Relaxed structures: Fm-3m LiCl(100) on P21/m HfSe3(001)

3 cells of LiCl(100) on 2 of HfSe3(001), with [011] along [010]; the film is strained by +3.6% and −0.3% in the plane and −0.9% along its normal. The learned potential PET-MAD placed the film on the substrate, for up to three pairs of terminations. DFT then relaxed up to 6 Å on each side of the interface, with the rest of the substrate held and the rest of the film rigid, and the same atoms of each slab alone.

The strained slab of Fm-3m LiCl(100) alone (24 Cl and 24 Li atoms), relaxed in r2SCAN+rVV10:
48
Lattice="3.723 0 0 0 10.7531 0 0 0 30.72" pbc="T T F"
Cl 0.922 3.221 6.512
Cl 0.93 6.806 6.514
Cl 0.926 10.392 6.511
Li 2.773 1.436 6.69
Li 2.786 5.02 6.689
Li 2.756 8.608 6.697
Li 0.926 3.228 9.026
Li 0.926 6.805 9.022
Li 0.918 10.4 9.025
Cl 2.787 1.435 9.091
Cl 2.785 5.016 9.092
Cl 2.79 8.602 9.093
Li 2.786 1.435 11.584
Cl 0.925 3.227 11.584
Li 2.786 5.019 11.584
Cl 0.925 6.811 11.584
Li 2.786 8.603 11.584
Cl 0.925 10.396 11.584
Cl 2.786 1.435 14.102
Li 0.925 3.227 14.102
Cl 2.786 5.019 14.102
Li 0.925 6.811 14.102
Cl 2.786 8.603 14.102
Li 0.925 10.396 14.102
Li 2.786 1.435 16.621
Cl 0.925 3.227 16.621
Li 2.786 5.019 16.621
Cl 0.925 6.811 16.621
Li 2.786 8.603 16.621
Cl 0.925 10.396 16.621
Cl 2.786 1.435 19.139
Li 0.925 3.227 19.139
Cl 2.786 5.019 19.139
Li 0.925 6.811 19.139
Cl 2.786 8.603 19.139
Li 0.925 10.396 19.139
Cl 0.924 3.224 21.628
Cl 0.924 6.809 21.628
Cl 0.924 10.393 21.628
Li 2.796 1.442 21.693
Li 2.796 5.027 21.693
Li 2.796 8.611 21.693
Li 0.927 3.23 24.036
Li 0.927 6.814 24.036
Li 0.927 10.399 24.036
Cl 2.789 1.432 24.209
Cl 2.789 5.016 24.209
Cl 2.789 8.6 24.209
